Relaxed point defects in NbN (P63/mmc)

Each is one defect in a periodic cell, named by the atoms that it adds and removes. Nearby atoms may have rearranged, and its site needn't be the most stable one. Unless it was free, the lattice is the bulk crystal's, which may come from another functional.

Au in place of one Nb atom (AuN32Nb31), relaxed in r2SCAN:
64
Lattice="7.4244 2.5719 -5.5804 -1.4849 7.7156 -5.5804 -1.4849 7.7156 5.5804" pbc="T T T"
Nb 4.476 9.419 -9.764
N 2.99 10.292 -8.382
N 5.946 10.145 -8.301
Nb 2.967 8.581 -6.976
Nb 4.464 11.145 -6.998
Nb 5.944 8.546 -6.948
N 2.958 5.157 -5.57
N 5.823 5.215 -5.649
N 1.481 7.722 -5.571
N 4.441 7.726 -5.57
N 2.993 10.297 -5.583
N 0.131 10.36 -5.647
N 1.481 12.871 -5.568
N 4.466 12.857 -5.582
N 2.962 15.435 -5.568
N 4.462 17.86 -5.647
Nb 1.487 4.287 -4.184
Nb 4.455 4.311 -4.184
Nb -0.011 6.843 -4.184
Nb 2.966 6.865 -4.184
Nb 5.923 6.852 -4.184
Au -1.479 9.432 -4.185
Nb 4.459 9.435 -4.184
Nb 1.497 9.454 -4.184
Nb 0.024 11.996 -4.184
Nb 2.983 12.01 -4.184
Nb 1.485 14.579 -4.184
Nb 4.458 14.566 -4.184
N 1.489 2.568 -2.785
N 0.007 5.125 -2.785
N 2.958 5.157 -2.798
N 1.481 7.722 -2.797
N 4.441 7.726 -2.798
N 2.993 10.297 -2.785
N -1.475 12.846 -2.802
N 1.481 12.871 -2.8
N 4.466 12.857 -2.785
N 2.962 15.435 -2.8
N 5.823 5.216 -2.718
N 0.131 10.359 -2.721
Nb 1.493 0.857 -1.372
Nb 0.008 3.428 -1.369
Nb 2.999 3.446 -1.419
Nb 1.48 6.006 -1.391
Nb 4.434 6.017 -1.372
Nb 5.944 8.546 -1.419
Nb 0.008 8.573 -1.416
Nb 2.967 8.581 -1.391
Nb -1.477 11.143 -1.418
Nb 4.464 11.145 -1.37
Nb 1.514 11.161 -1.368
Nb -0.004 13.722 -1.396
Nb 2.949 13.733 -1.415
N 0.01 5.13 0.015
N -1.476 7.72 -0.002
N 1.478 7.724 -0.003
N 0.004 10.284 -0.002
N 2.99 10.292 0.015
N -1.478 12.841 -0.002
Nb 0.002 6.86 1.396
Nb -1.479 9.432 1.396
Nb 1.488 9.434 1.396
N -1.475 7.72 2.795
N 1.478 7.724 2.796
